Relaxed structures: bilayer TiOBr

The layers stand free in vacuum.

One layer alone (2 Br, 2 O and 2 Ti atoms), relaxed in r2SCAN+rVV10:
6
Lattice="3.5378 0 0 0 3.7727 0 0 0 29.16" pbc="T T F"
Br 0 1.886 16.027
Ti 1.769 1.886 17.875
O 1.769 0 18.39
O 0 1.886 19.181
Ti 0 0 19.697
Br 1.769 0 21.544
